Relaxed structures from a DFT study of N on Si's site in Si (Fd-3m)

They can include metastable forms and reference structures, such as a clean host or a free molecule. Learned potentials proposed many of the starting structures, and made any amorphous part.

A periodic cell (NSi255, charge +1), relaxed in r2SCAN:
256
Lattice="-10.8885 10.8885 10.8885 10.8885 -10.8885 10.8885 10.8885 10.8885 -10.8885" pbc="T T T"
Si 9.527 9.526 -9.528
Si 8.166 10.888 -8.166
Si 6.805 9.527 -6.804
Si 12.243 9.522 -6.807
Si 8.161 8.161 -5.445
Si 13.608 8.166 -5.445
Si 5.456 10.889 -5.431
Si 10.888 10.887 -5.445
Si 14.97 4.105 -4.061
Si 6.799 6.795 -4.089
Si 12.246 6.805 -4.083
Si 4.084 9.527 -4.083
Si 9.527 9.525 -4.083
Si 6.826 12.248 -4.061
Si 4.085 14.972 -4.083
Si 16.332 2.728 -2.717
Si 8.16 5.439 -2.727
Si 13.606 5.478 -2.688
Si 5.443 8.161 -2.727
Si 10.883 8.161 -2.725
Si 2.721 10.888 -2.722
Si 8.199 10.884 -2.688
Si 5.449 13.61 -2.717
Si 4.08 1.358 -1.361
Si 14.972 1.361 -1.361
Si 6.799 4.077 -1.371
Si 12.246 4.083 -1.361
Si 4.081 6.784 -1.383
Si 9.522 6.8 -1.366
Si 1.36 9.526 -1.361
Si 6.805 9.525 -1.361
Si 12.245 9.523 -1.365
Si 4.083 12.251 -1.361
Si -0.001 0.002 0.001
Si 5.444 -0.002 0.001
Si 2.72 2.722 0.001
Si 8.161 2.722 -0.006
Si 13.608 2.721 0
Si 5.443 5.439 -0.006
Si 10.883 5.441 -0.005
Si 2.722 8.154 -0.012
Si 8.163 8.161 -0.005
Si 0 10.89 0
Si 5.443 10.887 0
Si 2.721 13.623 -0.012
Si 9.526 -1.361 1.36
Si 1.355 1.367 1.363
Si 6.805 1.362 1.361
Si 12.243 1.359 1.356
Si 17.694 1.362 1.36
Si 4.084 4.084 1.361
Si 9.527 4.083 1.359
Si 14.968 4.083 1.364
Si 1.36 6.805 1.36
Si 6.805 6.805 1.359
Si 12.245 6.801 1.357
Si -1.362 9.53 1.364
Si 4.081 9.522 1.356
Si 9.522 9.523 1.357
Si 6.805 12.247 1.364
Si 1.362 12.255 1.356
Si 4.083 14.972 1.36
Si 1.36 17.693 1.361
Si 10.888 -2.721 2.724
Si 16.332 -2.721 2.721
Si 2.722 0 2.722
Si 8.166 0 2.722
Si 13.61 0 2.722
Si -0.013 2.735 2.722
Si 5.456 2.735 2.723
Si 10.888 2.721 2.721
Si 16.332 2.721 2.724
Si 2.722 5.444 2.722
Si 13.61 5.447 2.722
Si 8.2 5.478 2.718
Si 0 8.166 2.724
Si 5.443 8.166 2.721
Si 10.962 8.241 2.695
Si 2.721 10.889 2.722
Si 8.168 10.888 2.722
Si 0 13.611 2.721
Si 5.443 13.611 2.724
Si 2.722 16.333 2.722
Si -0.013 19.042 2.723
Si 4.084 -4.083 4.084
Si 9.527 -4.083 4.086
Si 6.805 -1.362 4.084
Si 12.243 -1.359 4.089
Si -1.362 1.362 4.084
Si 4.088 1.367 4.082
Si 9.526 1.362 4.084
Si 14.977 1.359 4.089
Si -4.083 4.083 4.086
Si 1.36 4.084 4.084
Si 6.826 4.105 4.082
Si 12.252 4.083 4.081
Si -1.362 6.805 4.086
Si 4.083 6.805 4.084
Si 9.581 6.859 4.081
Si -4.08 9.523 4.087
Si 1.362 9.522 4.089
Si 6.805 9.53 4.081
Si -1.362 12.247 4.081
Si 4.081 12.255 4.089
Si 1.36 14.972 4.084
Si -1.383 17.672 4.082
Si 10.883 -5.441 5.45
Si 13.608 -2.721 5.445
Si 5.444 0.002 5.444
Si 2.723 2.722 5.444
Si 8.171 2.728 5.444
Si 13.612 2.721 5.445
Si -5.44 5.441 5.45
Si 5.449 5.449 5.444
Si 10.898 5.457 5.435
Si -2.72 8.161 5.45
Si 8.178 8.176 5.435
Si 0 10.887 5.445
Si 5.443 10.89 5.445
Si -2.735 13.601 5.435
Si -0.006 16.328 5.444
Si 5.443 -5.439 5.45
Si 8.161 -2.722 5.45
Si 10.875 0 5.457
Si -2.718 2.722 5.45
Si 0 5.439 5.45
Si 2.721 8.154 5.457
Si 2.722 13.623 5.457
Si 9.522 -6.8 6.81
Si 6.799 -4.077 6.815
Si 12.246 -4.083 6.806
Si 4.08 -1.358 6.805
Si 9.505 -1.36 6.827
Si 1.363 1.358 6.805
Si 6.805 1.364 6.806
Si 12.248 1.362 6.806
Si -1.356 4.077 6.815
Si 4.085 4.083 6.806
Si 9.533 4.093 6.8
Si -4.079 6.8 6.81
Si 1.362 6.784 6.827
Si 6.815 6.811 6.8
Si 12.252 6.859 6.751
Si -6.802 9.523 6.81
Si -1.362 9.525 6.806
Si 4.083 9.526 6.806
Si 9.581 9.53 6.751
Si -4.138 12.247 6.751
Si 1.36 12.251 6.806
Si 6.805 12.252 6.806
Si -1.372 14.966 6.8
Si 13.606 -5.478 8.133
Si 13.614 5.478 8.133
Si -2.756 10.884 8.133
Si 8.2 10.893 8.133
Si 10.883 -8.161 8.17
Si 8.16 -5.439 8.172
Si 5.434 -2.712 8.179
Si 10.882 -2.722 8.171
Si 2.721 0 8.169
Si 8.132 0.004 8.2
Si 0.009 2.712 8.179
Si 5.449 2.727 8.164
Si 10.888 2.728 8.162
Si -2.717 5.439 8.172
Si 2.726 5.41 8.2
Si 8.171 5.45 8.161
Si -5.44 8.161 8.17
Si 0 8.161 8.171
Si 5.449 8.167 8.162
Si 10.898 8.176 8.154
Si 2.722 10.888 8.167
Si -5.455 13.601 8.154
Si -0.006 13.61 8.162
Si 9.527 -9.525 9.528
Si 6.799 -6.795 9.534
Si 12.246 -6.805 9.528
Si 9.517 -4.077 9.534
Si 4.086 1.365 9.524
Si 9.527 1.364 9.527
Si -4.074 4.077 9.534
Si 6.81 4.088 9.523
Si 12.25 4.105 9.506
Si -6.803 6.805 9.528
Si -1.356 6.795 9.534
Si 4.085 6.805 9.527
Si 9.533 6.811 9.518
Si -9.525 9.53 9.528
Si -4.083 9.525 9.528
Si 1.36 9.527 9.527
Si 6.826 9.528 9.506
Si -1.383 12.248 9.506
Si 4.08 -4.029 9.582
Si 6.751 -1.358 9.582
Si -1.308 1.358 9.582
Si 1.363 4.029 9.582
Si 8.161 -8.161 10.889
Si 5.434 -5.432 10.898
Si 10.882 -5.439 10.889
Si 8.153 -2.712 10.898
Si -2.71 2.712 10.898
Si 8.169 2.727 10.884
Si -5.439 5.439 10.889
Si 0.009 5.432 10.898
Si 5.449 5.447 10.884
Si 10.888 5.449 10.883
Si -8.165 8.166 10.889
Si -2.718 8.161 10.889
Si 2.723 8.167 10.888
Si 8.171 8.167 10.883
Si -0.013 10.889 10.876
Si 5.456 10.888 10.876
Si 2.694 -2.648 10.963
Si 0.074 -0.027 10.963
Si 5.369 0.027 10.963
Si 2.748 2.647 10.963
Si 6.809 1.365 12.246
Si 4.086 4.087 12.246
Si 9.527 4.083 12.247
Si 6.805 6.805 12.247
Si 4.088 9.529 12.244
Si 9.505 -6.784 12.251
Si 6.751 -4.029 12.252
Si -1.308 4.029 12.252
Si -4.062 6.784 12.251
Si 1.363 6.805 12.252
Si -6.8 9.522 12.252
Si 3.892 -1.17 12.441
Si 1.551 1.17 12.441
Si 8.132 -5.41 13.615
Si 5.369 -2.648 13.638
N 2.721 -0.001 13.611
Si 8.163 0 13.611
Si 0.074 2.647 13.638
Si 5.369 2.647 13.584
Si -2.689 5.41 13.615
Si 2.722 5.441 13.611
Si 8.132 5.411 13.607
Si -5.432 8.154 13.61
Si 1.551 -1.171 14.781
Si 3.892 1.17 14.781
Si 4.086 -4.088 14.976
Si -1.366 1.365 14.976
Si 6.751 4.029 14.969
Si -4.084 4.083 14.974
Si 1.356 4.087 14.976
Si 4.08 6.805 14.969
Si 2.749 -2.648 16.258
Si 0.074 0.027 16.258
Si 5.369 -0.027 16.258
Si 2.694 2.647 16.258
Si -2.726 2.727 16.338
Si 5.434 5.432 16.323
Si 4.08 4.029 17.64
Si 1.357 1.365 17.698
Si 2.722 0 19.052

A periodic cell (NSi255, net moment 1 μB), relaxed in r2SCAN:
256
Lattice="-10.8885 10.8885 10.8885 10.8885 -10.8885 10.8885 10.8885 10.8885 -10.8885" pbc="T T T"
Si 10.889 10.885 -10.885
Si 9.524 9.524 -9.525
Si 8.165 10.887 -8.162
Si 14.965 6.808 -6.806
Si 6.805 9.526 -6.8
Si 12.239 9.521 -6.804
Si 8.163 8.162 -5.439
Si 13.604 8.166 -5.442
Si 5.459 10.891 -5.426
Si 10.888 10.887 -5.438
Si 6.799 6.794 -4.089
Si 12.242 6.804 -4.08
Si 4.085 9.529 -4.081
Si 9.53 9.524 -4.074
Si 6.832 12.248 -4.052
Si 4.086 14.98 -4.086
Si 16.325 2.718 -2.72
Si 8.162 5.442 -2.724
Si 13.607 5.429 -2.737
Si 5.445 8.163 -2.724
Si 10.891 8.171 -2.709
Si 2.722 10.893 -2.722
Si 8.211 10.889 -2.674
Si 5.448 13.615 -2.719
Si 14.965 1.36 -1.358
Si 20.41 1.359 -1.352
Si 1.362 4.087 -1.352
Si 6.799 4.076 -1.371
Si 12.242 4.086 -1.362
Si 17.694 4.075 -1.362
Si 4.083 6.8 -1.366
Si 9.524 6.805 -1.361
Si 14.985 6.78 -1.386
Si 1.361 9.533 -1.358
Si 6.809 9.526 -1.359
Si 4.083 12.255 -1.361
Si 5.444 0.001 0
Si 2.724 2.721 0.003
Si 8.163 2.727 -0.004
Si 13.604 2.724 0.001
Si 19.052 2.718 0.007
Si 0.003 5.446 0.007
Si 5.446 5.442 -0.002
Si 16.336 5.433 -0.004
Si 10.891 5.457 0.005
Si 13.627 8.136 -0.03
Si 2.721 8.163 -0.003
Si 8.167 8.168 0.002
Si 5.444 10.889 0
Si 2.718 13.628 -0.016
Si 2.72 19.054 0
Si 9.524 -1.359 1.359
Si 1.365 1.355 1.363
Si 6.805 1.366 1.36
Si 12.239 1.362 1.355
Si 17.69 1.36 1.367
Si -1.351 4.072 1.363
Si 4.085 4.085 1.363
Si 9.53 4.092 1.358
Si 14.969 4.083 1.363
Si 1.361 6.808 1.367
Si 6.809 6.807 1.361
Si 12.26 6.826 1.36
Si -1.362 9.528 1.363
Si 4.082 9.525 1.359
Si 9.528 9.529 1.364
Si 6.807 12.248 1.364
Si 1.359 12.259 1.355
Si 4.08 14.974 1.359
Si 1.355 17.693 1.36
Si 10.888 -2.719 2.719
Si 16.332 -2.723 2.723
Si 2.725 -0.004 2.726
Si 8.165 0.004 2.721
Si 13.613 0.003 2.719
Si 0.006 2.714 2.727
Si 5.459 2.739 2.726
Si 10.888 2.728 2.721
Si 16.332 2.724 2.728
Si -2.708 5.429 2.725
Si 2.722 5.444 2.727
Si 8.211 5.492 2.723
Si 13.613 5.455 2.719
Si -0.003 8.166 2.728
Si 5.444 8.166 2.723
Si 11 8.298 2.713
Si 2.718 10.885 2.719
Si 8.17 10.895 2.73
Si -0.007 13.61 2.721
Si 5.44 13.609 2.719
Si 2.717 16.333 2.721
Si -0.019 19.038 2.726
Si 9.522 -4.075 4.081
Si 6.802 -1.356 4.083
Si 12.254 -1.359 4.078
Si -1.362 1.36 4.089
Si 4.089 1.37 4.084
Si 9.527 1.367 4.083
Si 14.977 1.361 4.093
Si -4.083 4.086 4.09
Si 1.361 4.083 4.089
Si 6.832 4.114 4.082
Si 12.253 4.092 4.079
Si -1.365 6.804 4.09
Si 4.083 6.805 4.089
Si 9.605 6.886 4.069
Si 1.359 9.521 4.093
Si 6.807 9.53 4.082
Si -1.371 12.244 4.079
Si 4.08 12.244 4.078
Si 1.354 14.971 4.083
Si 6.796 14.976 4.081
Si -1.393 17.665 4.082
Si 8.164 -2.716 5.441
Si 13.613 -2.719 5.444
Si 5.443 0.005 5.446
Si 10.895 0.004 5.437
Si 8.17 2.734 5.445
Si 13.611 2.728 5.444
Si 5.448 5.447 5.449
Si 10.9 5.47 5.432
Si -2.736 8.171 5.441
Si 8.181 8.176 5.437
Si -0.007 10.887 5.444
Si 5.44 10.885 5.444
Si -2.749 13.597 5.432
Si 2.717 13.603 5.437
Si -0.013 16.328 5.445
Si 5.437 16.334 5.441
Si 10.873 -5.423 5.458
Si -2.719 2.723 5.456
Si 2.723 2.722 5.451
Si -0.002 5.44 5.456
Si 2.718 8.15 5.462
Si 8.144 13.624 5.458
Si 12.263 6.886 6.727
Si -4.165 12.235 6.727
Si 9.519 -6.798 6.813
Si 6.806 -4.085 6.797
Si 12.251 -4.075 6.81
Si 4.081 -1.36 6.806
Si 9.537 -1.36 6.795
Si 1.365 1.356 6.814
Si 6.805 1.367 6.808
Si 12.249 1.367 6.805
Si -1.353 4.074 6.824
Si 4.086 4.08 6.814
Si 9.535 4.102 6.797
Si -4.084 6.805 6.808
Si 1.362 6.777 6.836
Si 6.815 6.811 6.799
Si -1.371 9.524 6.802
Si 4.08 9.525 6.808
Si 9.542 9.536 6.79
Si 1.354 12.249 6.805
Si 6.796 12.247 6.81
Si -1.381 14.963 6.797
Si 4.08 14.961 6.795
Si 13.609 5.492 8.121
Si -2.771 10.889 8.121
Si 10.873 -8.153 8.188
Si 13.607 -5.452 8.159
Si 8.161 -5.44 8.171
Si 5.448 -2.727 8.155
Si 10.891 -2.716 8.168
Si 2.725 -0.004 8.178
Si 8.18 0.003 8.152
Si 0.012 2.709 8.192
Si 5.438 2.718 8.179
Si 10.887 2.734 8.162
Si -2.721 5.442 8.17
Si 2.72 5.398 8.215
Si 8.168 5.447 8.164
Si -5.447 8.168 8.165
Si -0.006 8.162 8.169
Si 5.446 8.164 8.164
Si 10.895 8.176 8.151
Si 2.717 10.887 8.167
Si 8.173 10.891 8.159
Si -5.455 13.603 8.151
Si -0.013 13.611 8.162
Si 9.535 -4.085 9.526
Si 1.372 -1.363 9.549
Si 6.829 -1.376 9.503
Si 4.084 1.349 9.549
Si 9.524 1.367 9.527
Si -4.073 4.076 9.533
Si 6.804 4.085 9.528
Si 12.25 4.114 9.5
Si -6.805 6.807 9.523
Si -1.355 6.794 9.533
Si 4.083 6.801 9.53
Si 9.533 6.811 9.517
Si -9.527 9.53 9.525
Si -4.086 9.526 9.523
Si 1.355 9.526 9.527
Si 6.809 9.526 9.523
Si -6.809 12.248 9.525
Si -1.393 12.248 9.5
Si -1.284 1.347 9.608
Si 1.374 4.005 9.608
Si 8.177 -2.727 10.884
Si 5.474 -0.018 10.858
Si 10.886 0.005 10.889
Si -2.708 2.714 10.899
Si 8.153 2.718 10.894
Si -5.442 5.441 10.886
Si 0.007 5.429 10.899
Si 5.442 5.442 10.89
Si 10.883 5.447 10.884
Si -2.72 8.163 10.886
Si 2.72 8.166 10.889
Si 8.168 8.164 10.886
Si -0.018 10.892 10.873
Si 5.446 10.889 10.886
Si 0.111 -0.01 11.021
Si 2.731 2.61 11.021
Si 4.191 -1.47 12.141
Si 6.829 -4.108 12.235
Si 6.783 1.349 12.248
Si 9.518 4.08 12.246
Si -4.079 6.8 12.249
Si 6.802 6.801 12.249
Si -6.804 9.525 12.25
Si 4.085 9.527 12.247
Si -1.347 4.068 12.259
Si 4.08 4.082 12.252
Si 1.362 6.803 12.252
Si 1.504 1.217 12.588
Si 5.474 -2.753 13.593
Si 8.154 -0.004 13.607
Si 5.311 2.61 13.601
Si 0.008 2.713 13.646
Si -2.715 5.436 13.613
Si 2.714 5.439 13.618
Si 8.117 5.398 13.612
Si -5.442 8.163 13.611
N 2.388 0.333 13.944
Si 1.504 -1.023 14.828
Si 3.744 1.217 14.828
Si 4.084 -4.062 14.96
Si 6.783 -1.363 14.96
Si -1.384 1.384 14.995
Si 6.724 4.005 14.958
Si 1.337 4.105 14.995
Si 4.08 6.803 14.97
Si 2.731 -2.59 16.221
Si 5.311 -0.01 16.221
Si 5.438 -5.432 16.33
Si 0.008 0.035 16.324
Si 2.686 2.713 16.324
Si 5.433 5.429 16.325
Si 4.08 -1.359 17.693
Si 1.337 1.384 17.716
Si 4.073 4.068 17.679
Si 2.714 0.007 19.05

A periodic cell (NSi255, charge -1), relaxed in r2SCAN:
256
Lattice="-10.8885 10.8885 10.8885 10.8885 -10.8885 10.8885 10.8885 10.8885 -10.8885" pbc="T T T"
Si 10.889 10.884 -10.886
Si 9.524 9.524 -9.525
Si 8.166 10.888 -8.161
Si 14.964 6.809 -6.804
Si 6.807 9.525 -6.799
Si 12.241 9.52 -6.803
Si 10.878 5.44 -5.442
Si 16.325 5.446 -5.447
Si 8.167 8.162 -5.437
Si 13.605 8.168 -5.438
Si 5.461 10.892 -5.427
Si 6.801 6.793 -4.091
Si 12.244 6.803 -4.077
Si 4.086 9.53 -4.08
Si 9.537 9.521 -4.069
Si 6.835 12.247 -4.052
Si 10.878 2.724 -2.726
Si 16.325 2.719 -2.72
Si 8.166 5.443 -2.723
Si 13.614 5.429 -2.737
Si 5.448 8.164 -2.724
Si 10.903 8.175 -2.7
Si 2.722 10.893 -2.722
Si 8.216 10.89 -2.672
Si 5.448 13.618 -2.723
Si 14.964 1.362 -1.357
Si 6.801 4.076 -1.373
Si 12.244 4.089 -1.364
Si 17.693 4.076 -1.36
Si 4.084 6.804 -1.362
Si 9.53 6.806 -1.361
Si 14.977 6.785 -1.381
Si 1.359 9.534 -1.357
Si 6.813 9.526 -1.358
Si 4.085 12.256 -1.363
Si 20.409 1.36 -1.35
Si 1.362 4.089 -1.35
Si 5.445 0.001 -0.002
Si 16.333 0.001 -0.001
Si 2.726 2.721 0.003
Si 8.167 2.73 -0.004
Si 13.605 2.728 0.002
Si 19.052 2.719 0.007
Si 0.002 5.446 0.007
Si 5.448 5.442 -0.002
Si 10.903 5.466 0.009
Si 2.721 8.165 -0.001
Si 8.174 8.169 0.003
Si 5.446 10.89 -0.001
Si 2.718 13.628 -0.017
Si 2.72 19.054 -0.002
Si 12.281 6.848 1.344
Si 9.524 -1.359 1.358
Si 1.368 1.353 1.363
Si 6.807 1.367 1.359
Si 12.241 1.363 1.354
Si 17.689 1.362 1.368
Si -1.348 4.07 1.366
Si 4.086 4.086 1.364
Si 9.537 4.097 1.355
Si 14.97 4.092 1.362
Si 1.359 6.809 1.368
Si 6.813 6.808 1.36
Si 4.084 9.525 1.359
Si 9.536 9.531 1.365
Si 6.81 12.248 1.364
Si 1.358 12.258 1.354
Si 4.08 14.974 1.358
Si 1.354 17.692 1.359
Si 5.445 -2.723 2.723
Si 10.889 -2.72 2.718
Si 16.333 -2.724 2.724
Si 2.727 -0.005 2.727
Si 8.166 0.005 2.722
Si 13.615 0.004 2.717
Si 0.01 2.712 2.726
Si 5.461 2.739 2.726
Si 10.89 2.731 2.721
Si 16.331 2.728 2.727
Si -2.707 5.429 2.719
Si 2.722 5.444 2.727
Si 8.216 5.494 2.724
Si 13.615 5.469 2.717
Si -0.007 8.168 2.727
Si 5.446 8.165 2.724
Si 11.014 8.305 2.714
Si 2.717 10.883 2.717
Si 8.174 10.896 2.73
Si -0.01 13.608 2.721
Si 5.441 13.609 2.718
Si 2.717 16.333 2.722
Si -0.018 19.038 2.726
Si 9.521 -4.072 4.082
Si 6.801 -1.354 4.085
Si 12.257 -1.359 4.076
Si -1.359 1.36 4.091
Si 4.09 1.37 4.086
Si 9.529 1.368 4.082
Si 14.979 1.363 4.092
Si -4.081 4.089 4.088
Si 1.362 4.081 4.091
Si 6.835 4.114 4.081
Si 12.259 4.098 4.074
Si -1.367 6.803 4.088
Si 4.085 6.803 4.09
Si 9.613 6.891 4.064
Si 1.358 9.52 4.092
Si 6.81 9.53 4.082
Si -1.376 12.24 4.074
Si 4.081 12.242 4.076
Si 1.353 14.969 4.082
Si 6.794 14.978 4.082
Si -1.393 17.663 4.081
Si 8.164 -2.715 5.442
Si 13.614 -2.72 5.443
Si 10.898 0.004 5.434
Si 8.17 2.732 5.447
Si 13.612 2.731 5.442
Si 10.903 5.472 5.43
Si -2.745 8.175 5.429
Si 8.184 8.175 5.436
Si -0.01 10.887 5.442
Si 5.441 10.884 5.443
Si -2.75 13.596 5.43
Si 2.718 13.6 5.434
Si 10.874 -5.42 5.459
Si 0.002 -0.002 5.454
Si 5.442 0.005 5.451
Si -2.718 2.724 5.455
Si 2.723 2.72 5.454
Si -0.003 5.44 5.455
Si 5.448 5.443 5.452
Si 2.718 8.149 5.462
Si 8.141 13.625 5.459
Si 12.268 6.891 6.72
Si -4.17 12.23 6.719
Si 9.518 -6.797 6.814
Si 6.804 -4.083 6.799
Si 12.251 -4.072 6.812
Si 4.082 -1.36 6.814
Si 9.54 -1.356 6.792
Si 1.37 1.352 6.82
Si 6.808 1.366 6.811
Si 12.25 1.368 6.803
Si -1.351 4.072 6.825
Si 4.089 4.074 6.819
Si 9.538 4.103 6.795
Si 14.977 4.097 6.796
Si -4.084 6.806 6.802
Si 1.363 6.775 6.837
Si 6.817 6.809 6.798
Si -1.375 9.521 6.796
Si 4.08 9.524 6.808
Si 9.535 9.539 6.798
Si 1.353 12.248 6.803
Si 6.794 12.248 6.812
Si -1.381 14.961 6.795
Si 4.078 14.958 6.792
Si 13.608 5.494 8.117
Si 10.896 8.175 8.148
Si -2.772 10.89 8.117
Si -5.454 13.602 8.148
Si 10.874 -8.152 8.191
Si 8.161 -5.439 8.171
Si 13.608 -5.446 8.165
Si 5.451 -2.729 8.162
Si 10.891 -2.715 8.168
Si 2.727 -0.005 8.191
Si 8.181 -0.004 8.151
Si 0.014 2.707 8.194
Si 5.435 2.707 8.189
Si 10.886 2.732 8.162
Si -2.721 5.443 8.167
Si 2.72 5.395 8.216
Si 8.167 5.445 8.165
Si -5.448 8.169 8.158
Si -0.008 8.162 8.165
Si 5.446 8.162 8.164
Si 2.717 10.888 8.167
Si 8.168 10.891 8.165
Si 9.534 -4.083 9.528
Si 6.825 -1.367 9.507
Si 9.521 1.366 9.525
Si -4.072 4.076 9.532
Si 6.805 4.08 9.528
Si 12.251 4.114 9.497
Si -6.804 6.808 9.52
Si -1.354 6.793 9.532
Si 4.084 6.797 9.53
Si 9.535 6.809 9.516
Si -4.086 9.526 9.52
Si 1.354 9.525 9.526
Si 6.806 9.526 9.526
Si -6.808 12.248 9.523
Si -1.393 12.247 9.497
Si 1.393 -1.378 9.57
Si -1.276 1.342 9.614
Si 4.1 1.329 9.57
Si 1.38 3.997 9.614
Si 5.451 -5.449 10.881
Si 2.804 -2.723 10.888
Si 8.171 -2.729 10.881
Si 5.445 -0.083 10.888
Si 10.882 0.005 10.89
Si -2.704 2.714 10.898
Si 8.144 2.707 10.897
Si -5.442 5.442 10.884
Si 0.008 5.426 10.898
Si 5.441 5.436 10.892
Si 10.881 5.443 10.885
Si -2.72 8.164 10.884
Si 2.72 8.164 10.888
Si 8.168 8.162 10.886
Si -0.018 10.892 10.872
Si 0.126 -0.009 11.027
Si 2.73 2.596 11.027
Si 6.825 -4.104 12.244
Si 6.762 1.329 12.233
Si 9.513 4.074 12.244
Si -4.082 6.804 12.248
Si 6.802 6.797 12.248
Si -6.804 9.525 12.249
Si 4.085 9.527 12.248
Si 9.518 -1.36 12.25
Si 4.06 -1.338 12.273
Si -1.354 4.075 12.262
Si 4.079 4.074 12.254
Si 1.362 6.801 12.252
Si 1.492 1.23 12.605
Si 5.445 -2.723 13.528
Si 8.141 -0.005 13.606
Si 5.305 2.596 13.602
Si -0.002 2.724 13.645
Si -2.721 5.442 13.613
Si 2.714 5.436 13.619
Si 8.116 5.395 13.613
N 2.283 0.439 14.05
Si 1.492 -1.005 14.841
Si 3.727 1.23 14.841
Si 4.1 -4.04 14.94
Si 6.762 -1.378 14.94
Si -1.384 1.387 14.998
Si 6.719 3.997 14.952
Si 1.334 4.106 14.998
Si 4.08 6.801 14.97
Si 2.73 -2.583 16.207
Si 5.305 -0.009 16.207
Si 5.435 -5.422 16.318
Si -0.002 0.034 16.335
Si 2.687 2.724 16.335
Si 5.435 5.426 16.325
Si 4.079 -1.357 17.685
Si 1.334 1.387 17.717
Si 4.071 4.075 17.686
Si 2.714 0.008 19.047
Si 1.362 -1.359 20.411
